Relaxed point defects in ZnGaPS (R3m)

Each is one defect in a periodic cell, named by the atoms that it adds and removes. Nearby atoms may have rearranged, and its site needn't be the most stable one. Unless it was free, the lattice is the bulk crystal's, which may come from another functional.

Cr in place of one Ga atom (CrGa11P12S12Zn12, charge +3, atomic moments summing to 1.9 μB), relaxed in r2SCAN:
48
Lattice="-7.6687 2.2138 -6.2785 -1.9172 -7.7482 -6.2785 -9.5859 1.1069 6.2785" pbc="T T T"
P -9.562 -5.527 -10.219
Ga -9.633 -3.329 -9.449
S -3.83 -6.644 -7.116
S -13.384 -3.326 -7.091
S -9.56 -3.31 -7.116
S -5.745 -3.32 -7.118
S -7.666 0.005 -7.112
Zn -15.287 -4.453 -6.29
Zn -11.457 -4.442 -6.312
Zn -7.664 -4.432 -6.302
Zn -9.593 -1.102 -6.294
P -15.312 -4.427 -3.952
P -3.85 -4.43 -3.953
P -17.243 -1.097 -3.957
P -13.422 -1.11 -3.972
P -5.756 -1.12 -3.952
P -11.432 -4.476 -3.93
P -7.693 -4.442 -3.913
P -9.585 -1.094 -3.945
P -11.485 2.201 -3.943
Ga -13.431 -5.59 -3.168
Ga -5.756 -5.583 -3.152
Ga -15.378 -2.238 -3.174
Ga -11.535 -2.227 -3.179
Ga -7.705 -2.192 -3.155
Ga -3.859 -2.233 -3.189
Ga -13.445 1.083 -3.174
Ga -5.773 1.068 -3.168
Cr -9.553 -5.513 -3.073
Ga -9.603 1.091 -3.148
S -9.568 -5.526 -0.839
S -11.493 -2.213 -0.845
S -7.65 -2.182 -0.813
S -3.825 -2.215 -0.85
S -13.407 1.109 -0.84
S -9.574 1.105 -0.825
S -5.721 1.113 -0.835
Zn -13.423 -3.331 -0.021
Zn -9.581 -3.266 -0.016
Zn -5.739 -3.318 -0.033
Zn -15.343 -0.005 -0.021
Zn -11.507 -0.011 -0.016
Zn -7.649 0.039 -0.025
Zn -3.827 -0.02 -0.012
Zn -0.027 -0.014 -0.003
P -11.518 -0.02 2.326
P -7.672 0.085 2.356
Ga -9.627 -1.103 3.111

Cr in place of one Ga atom (CrGa11P12S12Zn12, charge +1, atomic moments summing to 1.9 μB), relaxed in r2SCAN:
48
Lattice="-7.6687 2.2138 -6.2785 -1.9172 -7.7482 -6.2785 -9.5859 1.1069 6.2785" pbc="T T T"
P -9.568 -5.525 -10.22
Ga -9.597 -3.313 -9.471
S -3.833 -6.644 -7.125
S -13.404 -3.332 -7.093
S -9.572 -3.315 -7.119
S -5.769 -3.33 -7.107
S -7.672 0.005 -7.125
Zn -15.293 -4.466 -6.258
Zn -11.468 -4.447 -6.308
Zn -7.679 -4.441 -6.298
Zn -3.85 -4.435 -6.282
Zn -13.416 -1.11 -6.275
Zn -9.592 -1.104 -6.28
Zn -5.765 -1.115 -6.283
P -11.431 -4.485 -3.934
P -15.323 -4.436 -3.925
P -7.683 -4.44 -3.912
P -3.851 -4.429 -3.944
P -17.25 -1.094 -3.931
P -13.433 -1.118 -3.942
P -9.594 -1.104 -3.941
P -5.756 -1.127 -3.944
P -11.5 2.196 -3.942
Ga -13.407 -5.567 -3.187
Ga -5.737 -5.574 -3.166
Ga -15.344 -2.219 -3.184
Ga -11.504 -2.213 -3.188
Ga -7.689 -2.188 -3.168
Ga -3.844 -2.225 -3.188
Ga -13.415 1.099 -3.188
Ga -9.575 1.108 -3.202
Ga -5.751 1.087 -3.195
Cr -9.541 -5.511 -3.075
S -9.588 1.1 -0.853
S -9.569 -5.533 -0.837
S -11.507 -2.23 -0.842
S -7.662 -2.195 -0.817
S -3.834 -2.221 -0.847
S -13.426 1.097 -0.842
S -5.733 1.106 -0.843
Zn -9.585 -3.274 0.014
Zn -11.508 -0.014 -0.018
Zn -7.66 0.036 -0.026
Zn -3.831 -0.015 -0.004
Zn -0.037 -0.019 0.003
P -11.517 -0.012 2.322
P -7.679 0.087 2.348
Ga -9.605 -1.084 3.091

Cr in place of one Ga atom (CrGa11P12S12Zn12, charge -1, atomic moments summing to 3.2 μB), loosely relaxed in r2SCAN:
48
Lattice="-7.6687 2.2138 -6.2785 -1.9172 -7.7482 -6.2785 -9.5859 1.1069 6.2785" pbc="T T T"
P -9.594 -5.541 -10.165
Ga -9.587 -3.31 -9.471
S -3.821 -6.649 -7.113
S -13.44 -3.327 -7.149
S -9.591 -3.314 -7.13
S -5.746 -3.323 -7.139
S -7.666 0.013 -7.105
Zn -11.525 -4.416 -6.265
Zn -7.666 -4.432 -6.312
Zn -9.588 -1.106 -6.279
Zn -15.333 -4.45 -6.247
Zn -7.694 2.199 -6.209
P -7.699 -4.448 -3.995
P -3.836 -4.428 -3.954
P -13.426 -1.115 -3.964
P -5.749 -1.114 -3.955
P -15.309 -4.45 -3.913
P -11.452 -4.411 -3.947
P -17.25 -1.083 -3.912
P -9.592 -1.102 -3.94
P -11.502 2.2 -3.944
Ga -13.36 -5.515 -3.2
Ga -5.782 -5.528 -3.234
Ga -15.332 -2.221 -3.216
Ga -11.523 -2.228 -3.227
Ga -7.676 -2.247 -3.233
Ga -3.825 -2.213 -3.207
Ga -13.442 1.09 -3.227
Ga -9.598 1.1 -3.167
Ga -5.742 1.093 -3.194
Cr -9.553 -5.519 -2.996
S -11.497 -2.214 -0.852
S -7.683 -2.225 -0.871
S -3.838 -2.224 -0.856
S -13.412 1.101 -0.852
S -5.741 1.092 -0.854
S -9.585 1.102 -0.828
S -9.597 -5.545 -0.644
Zn -13.413 -3.322 -0.014
Zn -9.594 -3.31 0.031
Zn -5.778 -3.335 -0.018
Zn -15.331 -0.002 -0.015
Zn -11.504 -0.007 0.002
Zn -7.661 -0.027 0.02
Zn -3.83 -0.011 -0.005
P -11.487 0.001 2.345
P -7.631 0.029 2.338
Ga -9.536 -1.078 3.086

Cr in place of one Ga atom (CrGa11P12S12Zn12, charge -3, atomic moments summing to 3.3 μB), relaxed in r2SCAN:
48
Lattice="-7.6687 2.2138 -6.2785 -1.9172 -7.7482 -6.2785 -9.5859 1.1069 6.2785" pbc="T T T"
P -9.615 -5.555 -10.158
Ga -9.573 -3.322 -9.464
S -13.439 -3.322 -7.155
S -3.822 -6.646 -7.113
S -9.591 -3.328 -7.122
S -5.734 -3.314 -7.121
S -7.663 0.001 -7.112
Zn -15.345 -4.415 -6.254
Zn -9.585 -1.115 -6.28
Zn -11.546 -4.416 -6.244
Zn -7.658 -4.424 -6.243
Zn -7.668 2.205 -6.219
P -7.758 -4.465 -3.942
P -15.35 -4.44 -3.908
P -11.46 -4.436 -3.942
P -3.796 -4.404 -3.931
P -17.268 -1.124 -3.908
P -13.397 -1.098 -3.943
P -9.586 -1.12 -3.945
P -5.701 -1.086 -3.932
P -11.515 2.219 -3.941
Ga -5.797 -5.473 -3.284
Ga -11.492 -2.259 -3.258
Ga -7.635 -2.269 -3.289
Ga -13.38 -5.49 -3.238
Ga -15.321 -2.209 -3.223
Ga -3.777 -2.185 -3.206
Ga -13.45 1.133 -3.249
Ga -9.627 1.084 -3.196
Ga -5.741 1.119 -3.18
Cr -9.613 -5.567 -3.012
S -11.487 -2.218 -0.862
S -7.681 -2.236 -0.883
S -13.404 1.119 -0.856
S -3.833 -2.218 -0.848
S -9.596 1.096 -0.844
S -5.754 1.095 -0.84
S -9.603 -5.548 -0.653
Zn -13.394 -3.316 0.008
Zn -9.583 -3.336 0.023
Zn -5.782 -3.337 0
Zn -7.676 -0.056 0.033
Zn -15.311 0.017 0.006
Zn -11.514 -0.016 0.003
Zn -3.832 -0.003 0.002
P -11.477 0.007 2.346
P -7.659 0.012 2.336
Ga -9.531 -1.108 3.046

Cr in place of one Ga atom (CrGa11P12S12Zn12, charge -2, atomic moments summing to 3.7 μB), loosely relaxed in r2SCAN:
48
Lattice="-7.6687 2.2138 -6.2785 -1.9172 -7.7482 -6.2785 -9.5859 1.1069 6.2785" pbc="T T T"
Zn -9.572 -5.539 -12.512
P -9.616 -5.556 -10.174
Ga -9.58 -3.33 -9.462
S -3.822 -6.653 -7.108
S -13.433 -3.322 -7.149
S -9.588 -3.327 -7.12
S -5.724 -3.307 -7.137
S -7.667 0.002 -7.109
Zn -15.348 -4.419 -6.252
Zn -7.645 -4.413 -6.259
Zn -9.586 -1.113 -6.277
Zn -11.54 -4.423 -6.249
P -7.657 -4.426 -3.962
P -3.805 -4.424 -3.951
P -13.412 -1.106 -3.962
P -15.338 -4.438 -3.908
P -11.497 -4.45 -3.946
P -17.256 -1.114 -3.903
P -9.587 -1.122 -3.939
P -5.73 -1.089 -3.949
P -11.516 2.214 -3.938
Ga -13.391 -5.508 -3.208
Ga -5.764 -5.497 -3.241
Ga -11.519 -2.269 -3.244
Ga -7.64 -2.252 -3.246
Ga -15.315 -2.211 -3.215
Ga -3.817 -2.208 -3.211
Ga -13.474 1.114 -3.242
Ga -9.619 1.086 -3.178
Ga -5.753 1.112 -3.184
Cr -9.568 -5.526 -3.032
S -11.486 -2.217 -0.859
S -7.681 -2.227 -0.875
S -3.836 -2.218 -0.854
S -13.405 1.12 -0.856
S -9.593 1.095 -0.838
S -5.75 1.106 -0.842
S -9.591 -5.537 -0.661
Zn -13.396 -3.322 -0.014
Zn -9.586 -3.333 0.031
Zn -5.782 -3.334 -0.015
Zn -15.316 0.017 -0.01
Zn -11.512 -0.013 0.003
Zn -7.671 -0.042 0.031
Zn -3.835 -0.001 0.003
P -11.491 -0.001 2.349
P -7.681 0.013 2.333
Ga -9.54 -1.105 3.07

Cr in place of one Ga atom (CrGa11P12S12Zn12, atomic moments summing to 2.6 μB), loosely relaxed in r2SCAN:
48
Lattice="-7.6687 2.2138 -6.2785 -1.9172 -7.7482 -6.2785 -9.5859 1.1069 6.2785" pbc="T T T"
P -9.568 -5.527 -10.217
Ga -9.593 -3.314 -9.467
S -3.829 -6.644 -7.12
S -13.413 -3.333 -7.111
S -9.58 -3.313 -7.116
S -5.77 -3.335 -7.112
S -7.666 0.004 -7.115
Zn -15.337 -4.443 -6.286
Zn -11.487 -4.432 -6.264
Zn -7.685 -4.443 -6.268
Zn -3.84 -4.432 -6.283
Zn -9.59 -1.101 -6.272
Zn -5.754 -1.116 -6.284
Zn -7.671 2.211 -6.276
P -13.437 -1.123 -3.95
P -7.711 -4.457 -3.908
P -15.33 -4.437 -3.942
P -11.486 -4.365 -3.912
P -3.843 -4.43 -3.944
P -17.256 -1.098 -3.932
P -9.586 -1.095 -3.932
P -5.752 -1.118 -3.945
P -11.488 2.202 -3.937
Ga -13.398 -5.525 -3.194
Ga -5.761 -5.547 -3.188
Ga -15.348 -2.223 -3.192
Ga -11.523 -2.171 -3.19
Ga -7.679 -2.222 -3.194
Ga -3.831 -2.216 -3.197
Ga -13.387 1.061 -3.198
Ga -9.566 1.115 -3.188
Ga -5.747 1.093 -3.192
Cr -9.628 -5.568 -3.145
S -9.576 -5.52 -0.848
S -11.505 -2.209 -0.835
S -7.67 -2.212 -0.84
S -3.835 -2.22 -0.848
S -13.415 1.094 -0.843
S -9.574 1.106 -0.834
S -5.74 1.1 -0.841
Zn -9.59 -3.308 0.007
Zn -5.761 -3.331 -0.006
Zn -11.5 0 0.008
Zn -7.657 -0.003 0.008
Zn -3.829 -0.013 0.001
P -11.49 0.002 2.348
P -7.601 -0.029 2.356
Ga -9.56 -1.095 3.091

Cr in place of one Ga atom (CrGa11P12S12Zn12, charge +2, atomic moments summing to 1.2 μB), relaxed in r2SCAN:
48
Lattice="-7.6687 2.2138 -6.2785 -1.9172 -7.7482 -6.2785 -9.5859 1.1069 6.2785" pbc="T T T"
P -9.563 -5.525 -10.223
Ga -9.612 -3.319 -9.461
S -3.83 -6.64 -7.122
S -13.394 -3.331 -7.088
S -9.568 -3.311 -7.117
S -5.763 -3.327 -7.113
S -7.666 0.004 -7.121
Zn -15.289 -4.465 -6.272
Zn -11.462 -4.445 -6.316
Zn -7.674 -4.438 -6.299
Zn -3.849 -4.434 -6.287
Zn -9.592 -1.102 -6.284
Zn -5.761 -1.117 -6.289
P -13.429 -1.116 -3.953
P -11.421 -4.482 -3.93
P -15.314 -4.432 -3.938
P -7.701 -4.45 -3.906
P -3.852 -4.431 -3.944
P -17.247 -1.093 -3.947
P -9.586 -1.096 -3.941
P -5.758 -1.123 -3.945
P -11.491 2.202 -3.945
Ga -13.419 -5.584 -3.177
Ga -5.745 -5.578 -3.155
Ga -15.36 -2.226 -3.181
Ga -11.514 -2.216 -3.184
Ga -7.696 -2.19 -3.159
Ga -3.85 -2.228 -3.187
Ga -13.423 1.092 -3.181
Ga -9.583 1.106 -3.173
Ga -5.758 1.08 -3.182
Cr -9.555 -5.519 -3.075
S -9.566 -5.529 -0.845
S -11.507 -2.223 -0.843
S -7.66 -2.187 -0.812
S -3.832 -2.221 -0.848
S -13.419 1.1 -0.84
S -9.581 1.104 -0.839
S -5.727 1.108 -0.839
Zn -9.589 -3.267 -0.003
Zn -5.744 -3.32 -0.011
Zn -11.507 -0.013 -0.02
Zn -7.656 0.039 -0.033
Zn -3.827 -0.019 -0.01
Zn -0.03 -0.016 -0.004
P -11.52 -0.019 2.319
P -7.67 0.093 2.352
Ga -9.62 -1.092 3.1
